Relaxed surfaces of LaNb3O9 (C2/m)

Miller indices refer to the conventional cell with roughly a = 12.5 Å, b = 7.6 Å, c = 6.6 Å, beta = 93.5°. A slab's termination, or an adsorbate's site, needn't be the most stable one. Unless it was free, the lattice is the bulk crystal's, which may come from another functional.

A (201) slab (6 La, 18 Nb and 54 O atoms), relaxed in PBEsol:
78
Lattice="7.637 0 0 -3.8185 9.2893 0 0 0 28.5792" pbc="T T F"
O -1.431 6.52 7.961
O 1.431 6.52 7.961
La 0 4.597 8.092
O 2.122 0.412 8.287
O 5.515 0.412 8.287
O 3.819 7.93 8.911
O 2.012 3.734 9.133
O 5.625 3.734 9.133
Nb -1.878 7.879 9.072
Nb 1.878 7.879 9.072
O 0 2.063 9.16
Nb 1.877 1.686 9.676
Nb 5.76 1.686 9.676
O 0 8.06 9.822
O 3.819 1.692 10.088
O 0 5.036 10.314
O 1.593 0.129 10.749
O 6.044 0.129 10.749
O -2.233 6.674 10.694
O 2.233 6.674 10.694
Nb 1.954 4.749 10.801
Nb 5.683 4.749 10.801
O 3.819 4.562 11.031
O 1.67 2.805 11.51
O 5.967 2.805 11.51
La 0 9.103 11.991
La 3.819 8.185 12.135
O -1.612 4.877 12.761
O 1.612 4.877 12.761
O 1.999 0.97 13.207
O 5.638 0.97 13.207
O -1.641 7.788 13.347
O 1.641 7.788 13.347
Nb 1.891 2.886 13.541
Nb 5.746 2.886 13.541
O 3.819 3.073 13.553
O 3.819 6.259 13.763
O 0 3.065 14.034
Nb -1.909 6.097 14.29
Nb 1.909 6.097 14.29
O 3.819 9.129 14.545
O 0 5.935 14.817
Nb 1.891 0.019 15.039
Nb 5.746 0.019 15.039
O 0 9.121 15.026
O 2.177 4.406 15.232
O 5.46 4.406 15.232
O 1.999 1.935 15.372
O 5.638 1.935 15.372
O -2.206 7.317 15.818
O 2.206 7.317 15.818
La 0 4.009 16.444
La 3.819 3.091 16.588
O 1.67 0.1 17.069
O 5.967 0.1 17.069
O 0 7.632 17.548
O 1.593 2.776 17.83
O 6.044 2.776 17.83
Nb -1.865 7.444 17.778
Nb 1.865 7.444 17.778
O -1.586 5.52 17.885
O 1.586 5.52 17.885
O 3.819 7.158 18.265
O 3.819 1.212 18.491
O 3.819 4.134 18.757
Nb 1.877 1.219 18.903
Nb 5.76 1.219 18.903
O 0 0.842 19.419
O -1.807 8.46 19.446
O 1.807 8.46 19.446
Nb 1.941 4.315 19.507
Nb 5.696 4.315 19.507
O 0 4.264 19.669
O 2.122 2.493 20.292
O 5.515 2.493 20.292
La 3.819 7.597 20.488
O 2.388 5.674 20.618
O 5.25 5.674 20.618

A (001) slab (4 La, 12 Nb and 36 O atoms), relaxed in PBEsol:
52
Lattice="7.2926 0 0 -3.2938 6.5064 0 0 0 28.1403" pbc="T T F"
O 0.726 2.246 7.831
O 2.323 4.845 7.831
La -0.113 4.551 7.986
O -2.376 5.943 8.631
O 3.43 0.252 8.877
O 5.323 3.332 8.877
Nb 1.551 1.301 9.13
Nb 3.539 4.535 9.13
O 2.774 2.777 9.439
O -0.026 4.498 10.261
O 0.234 1.78 10.493
O 2.517 5.494 10.493
Nb -1.383 3.068 10.717
Nb 0.637 6.355 10.717
O 2.212 0.513 11.205
O 4.821 1.519 11.2
O 4.54 4.302 11.205
O 2.03 3.234 12.23
Nb 1.048 1.616 12.523
Nb 3.031 4.842 12.523
O -0.63 2.952 12.558
O 1.08 5.735 12.558
O 6.993 0.184 12.732
O 2.504 0.902 13.675
O 4.325 3.865 13.675
La 5.025 1.394 13.778
La -0.107 4.548 14.363
O 0.593 2.077 14.465
O 2.414 5.039 14.465
O -2.074 5.757 15.408
O 3.838 0.206 15.582
Nb 1.888 1.1 15.618
O 5.548 2.989 15.582
Nb 3.87 4.326 15.618
O 2.888 2.707 15.91
O 0.378 1.64 16.935
O 0.098 4.422 16.94
O 2.707 5.429 16.935
Nb -0.991 2.873 17.423
Nb 0.988 6.093 17.423
O 2.402 0.447 17.647
O 4.685 4.162 17.647
O 4.944 1.443 17.88
O 2.145 3.164 18.702
Nb 1.38 1.406 19.01
Nb 3.368 4.64 19.01
O -0.405 2.609 19.264
O 1.488 5.689 19.264
O -3.292 6.505 19.509
La 5.031 1.39 20.154
O 2.596 1.097 20.309
O 4.193 3.695 20.309
